Relaxed crystal structures

GaAlO3 (Pnma), relaxed in r2SCAN:
{"group": "Pnma", "cell": {"a": 5.732, "b": 2.955, "c": 11.59}, "sites": [["Ga", "4c", 0.3799, 0.25, 0.8425], ["Al", "4c", 0.1364, 0.25, 0.0896], ["O", "4c", 0.6608, 0.25, 0.9176], ["O", "4c", 0.0982, 0.25, 0.9239], ["O", "4c", 0.6221, 0.25, 0.2507]]}

GaAlO3 (I-4m2), relaxed in r2SCAN:
{"group": "I-4m2", "cell": {"a": 2.881, "c": 11.796}, "sites": [["Al", "2a", 0, 0, 0], ["Ga", "2c", 0, 0.5, 0.25], ["O", "2b", 0, 0, 0.5], ["O", "4e", 0, 0, 0.1569]]}

ScGaO3 (I-4m2), relaxed in r2SCAN:
{"group": "I-4m2", "cell": {"a": 3.049, "c": 12.504}, "sites": [["Sc", "2a", 0, 0, 0], ["Ga", "2c", 0, 0.5, 0.25], ["O", "2b", 0, 0, 0.5], ["O", "4e", 0, 0, 0.1672]]}

GaBO3 (P21), relaxed in r2SCAN:
{"group": "P2_1", "cell": {"a": 5.181, "b": 4.436, "c": 5.082, "beta": 118.87}, "sites": [["Ga", "2a", 0.2785, 0.29, 0.2953], ["B", "2a", 0.6344, 0.276, 0.9828], ["O", "2a", 0.42, 0.6784, 0.3218], ["O", "2a", 0.5877, 0.6137, 0.9578], ["O", "2a", 0.9171, 0.184, 0.2021]]}

GaBO3 (P21), relaxed in HSEsol:
{"group": "P2_1", "cell": {"a": 5.166, "b": 4.405, "c": 5.079, "beta": 119.12}, "sites": [["Ga", "2a", 0.2785, 0.29, 0.2912], ["B", "2a", 0.6319, 0.2744, 0.9794], ["O", "2a", 0.4264, 0.676, 0.3244], ["O", "2a", 0.5851, 0.6115, 0.9562], ["O", "2a", 0.9173, 0.1815, 0.1939]]}
